Relaxed point defects in GeSe2 (P21/c)

Each is one defect in a periodic cell, named by the atoms that it adds and removes. Nearby atoms may have rearranged, and its site needn't be the most stable one. Unless it was free, the lattice is the bulk crystal's, which may come from another functional.

As in place of one Se atom (AsGe32Se63, charge +2, atomic moments summing to 0.6 μB), loosely relaxed in r2SCAN+rVV10:
96
Lattice="6.8346 0 11.8585 7.235 0 -11.8267 0 16.9374 0" pbc="T T T"
Se 7.813 11.072 -10.445
Se 8.462 0.377 -9.473
Ge 6.106 16.931 -9.398
Ge 8.108 9.045 -9.051
Ge 5.742 11.064 -9.081
Ge 8.341 2.559 -8.559
Se 5.852 8.783 -8.389
Se 5.904 12.61 -7.356
Se 9.41 10.023 -7.293
Se 5.211 16.383 -7.258
Se 6.518 2.73 -7.061
Se 9.469 5.562 -7.064
Se 5.508 10.434 -4.696
Se 4.104 14.088 -4.699
Se 11.147 14.053 -4.665
Se 7.681 14.205 -4.688
Se 4.829 6.67 -4.584
Se 9.014 0.582 -4.457
Se 8.145 4.261 -4.277
Se 8.34 8.097 -3.616
Se 4.803 2.974 -3.52
Se 11.841 2.992 -3.463
Ge 5.99 8.453 -3.498
Ge 2.461 2.59 -3.354
Ge 9.511 2.573 -3.265
Ge 2.337 13.704 -3.167
Ge 5.867 14.415 -3.182
Ge 9.379 13.718 -3.122
Ge 4.806 5.206 -2.738
Ge 11.835 5.228 -2.693
Ge 8.294 5.954 -2.623
Ge 4.661 11.057 -2.564
Ge 11.709 11.068 -2.537
Se 2.321 11.457 -2.411
Se 9.373 11.483 -2.338
Ge 8.168 16.929 -2.303
Se 5.827 16.558 -2.162
Se 5.916 12.777 -1.492
Se 13.027 12.759 -1.492
Se 5.111 9.051 -1.363
Se 12.182 9.06 -1.347
Se 2.328 15.148 -1.303
Se 1.665 1.983 -1.197
Se 3.011 5.526 -1.216
Se 9.36 15.148 -1.244
Se 8.671 1.985 -1.12
Se 10.077 5.578 -1.142
Se 6.471 5.711 -1.139
Se 10.998 11.531 1.135
Se 1.97 7.708 1.206
Se 7.554 11.242 1.153
Se 3.97 11.37 1.249
Se 11.792 1.767 1.338
Se 5.335 14.943 1.263
Se 12.46 14.923 1.291
Se 4.607 1.759 1.365
Se 8.988 7.905 1.383
Se 0.995 4.086 1.453
Se 8.138 4.192 1.531
Se 4.787 5.425 2.043
Se 8.189 0.414 2.221
Ge 5.855 0.017 2.408
Se 11.758 5.439 2.376
Ge 2.448 5.707 2.405
Ge 9.43 5.899 2.586
Ge 5.795 11.002 2.71
Ge 9.222 11.802 2.715
Ge 2.365 11.762 2.929
Ge 4.687 3.317 3.144
Ge 8.171 2.566 3.231
Ge 11.698 3.219 3.2
Ge 4.599 14.366 3.441
Ge 11.537 14.394 3.415
Ge 8.168 8.511 3.535
Se 9.189 14.029 3.507
Se 5.813 8.846 3.69
Se 2.231 13.965 3.673
Se 5.821 12.587 4.458
Se 9.352 10.321 4.557
Se 5.069 16.39 4.598
Se 6.353 2.816 4.728
Se 9.932 2.892 4.741
Se 8.665 6.537 4.743
As 2.867 3.27 4.818
Se 5.239 10.442 7.13
Se 7.483 14.204 7.122
Se 8.81 0.582 7.319
Se 4.651 6.662 7.26
Se 8.009 4.306 7.448
Se 8.134 8.107 8.179
Ge 5.786 8.474 8.328
Ge 5.692 14.41 8.652
Ge 8.086 5.938 9.14
Ge 7.988 16.935 9.482
Se 5.648 16.56 9.645
Se 6.298 5.739 10.687
